Relaxed surfaces of Ag2CdSnS4 (I-42m)

Miller indices refer to the conventional cell with roughly a = 5.7 Å, c = 11.8 Å. A slab's termination, or an adsorbate's site, needn't be the most stable one. Unless it was free, the lattice is the bulk crystal's, which may come from another functional.

A (001) slab (6 Ag, 3 Cd, 12 S and 3 Sn atoms), relaxed in r2SCAN+rVV10 with the first 12 atoms held:
24
Lattice="5.7031 0 0 0 5.7031 0 0 0 30.7128" pbc="T T F"
Ag 2.852 0 11.619
Ag 0 2.852 11.619
S 4.334 1.369 13.147
S 1.369 4.334 13.147
Sn 0 0 14.593
Cd 2.852 2.852 14.593
S 1.369 1.369 16.039
S 4.334 4.334 16.039
Ag 2.852 0 17.566
Ag 0 2.852 17.566
S 4.22 1.483 19.093
S 1.483 4.22 19.093
S 4.21 1.493 7.272
S 1.493 4.21 7.272
Cd 0 0 8.611
Sn 2.852 2.852 8.656
S 1.478 1.478 10.18
S 4.225 4.225 10.18
Cd 0 0 20.471
Sn 2.852 2.852 20.582
S 1.408 1.408 22.125
S 4.295 4.295 22.125
Ag 2.852 0 23.336
Ag 0 2.852 23.336

A (001) slab (4 Ag, 2 Cd, 8 S and 2 Sn atoms), relaxed in r2SCAN+rVV10:
16
Lattice="5.7031 0 0 0 5.7031 0 0 0 26.2935" pbc="T T F"
Ag 0 2.852 8.412
S 4.145 1.124 8.689
S 1.559 4.579 8.689
Cd 2.852 2.852 10.125
Sn 0 0 10.187
S 1.297 1.454 11.626
S 4.406 4.249 11.626
Ag 2.852 0 12.94
Ag 0 2.852 13.354
S 4.149 1.397 14.668
S 1.554 4.306 14.668
Sn 2.852 2.852 16.107
Cd 0 0 16.168
S 1.293 1.727 17.605
S 4.41 3.976 17.605
Ag 2.852 0 17.881

A (001) slab with Ag2S4 beyond the crystal's formula (10 Ag, 4 Cd, 20 S and 4 Sn atoms), relaxed in r2SCAN+rVV10:
38
Lattice="5.7031 0 0 0 11.4063 0 0 0 29.3482" pbc="T T F"
S 3.635 2.199 7.422
S 2.07 3.504 7.422
Ag 0.004 2.849 8.692
Ag 3.496 0.531 9.158
Ag 2.215 5.177 9.157
S 1.229 7.145 10.173
S 4.472 9.973 10.189
S 1.339 1.352 10.283
S 4.366 4.343 10.276
Cd 2.845 8.557 11.559
Cd 2.855 2.848 11.73
Sn 0 5.769 11.718
Sn 0.001 11.343 11.737
S 1.385 4.381 13.145
S 4.276 7.105 13.123
S 1.427 10.004 13.143
S 4.32 1.326 13.165
Ag 5.691 2.874 14.606
Ag 0.015 8.532 14.632
Ag 2.866 5.726 14.716
Ag 2.839 11.384 14.743
S 1.469 1.526 16.183
S 4.279 4.254 16.206
S 1.424 7.153 16.225
S 4.237 9.877 16.203
Cd 0.004 0.004 17.618
Sn 2.853 2.914 17.611
Sn 2.852 8.489 17.63
Cd 5.696 5.701 17.789
S 4.191 1.5 19.065
S 1.515 9.915 19.072
S 1.62 4.284 19.16
S 4.08 7.113 19.176
Ag 0.644 2.321 20.191
Ag 5.067 9.081 20.192
Ag 2.855 0.003 20.656
S 0.784 0.652 21.926
S 4.922 10.754 21.926

A (001) slab with Ag2S4 beyond the crystal's formula (10 Ag, 4 Cd, 20 S and 4 Sn atoms), relaxed in r2SCAN+rVV10:
38
Lattice="5.7031 0 0 0 11.4063 0 0 0 29.3482" pbc="T T F"
S 3.664 2.223 7.375
S 2.045 3.466 7.377
Ag 0.004 2.842 8.774
Ag 3.542 0.561 9.113
Ag 2.169 5.136 9.111
S 1.235 7.117 10.164
S 4.469 9.993 10.18
S 1.376 1.344 10.297
S 4.331 4.343 10.287
Cd 2.847 8.555 11.536
Sn 5.697 5.76 11.716
Sn 0.007 11.347 11.735
Cd 2.855 2.846 11.762
S 4.277 7.113 13.113
S 1.421 9.984 13.131
S 4.339 1.327 13.177
S 1.372 4.381 13.156
Ag 5.682 2.886 14.638
Ag 0.016 8.522 14.645
Ag 2.868 5.736 14.703
Ag 2.83 11.372 14.71
S 1.487 1.525 16.171
S 4.272 4.273 16.217
S 1.425 7.144 16.235
S 4.223 9.877 16.192
Cd 0.003 0.006 17.587
Sn 2.859 2.911 17.613
Sn 2.845 8.498 17.632
Cd 5.698 5.703 17.812
S 4.227 1.507 19.052
S 1.48 9.915 19.061
S 1.617 4.264 19.168
S 4.086 7.141 19.184
Ag 0.69 2.29 20.235
Ag 5.02 9.122 20.237
Ag 2.856 0.009 20.575
S 0.812 0.629 21.973
S 4.897 10.792 21.971
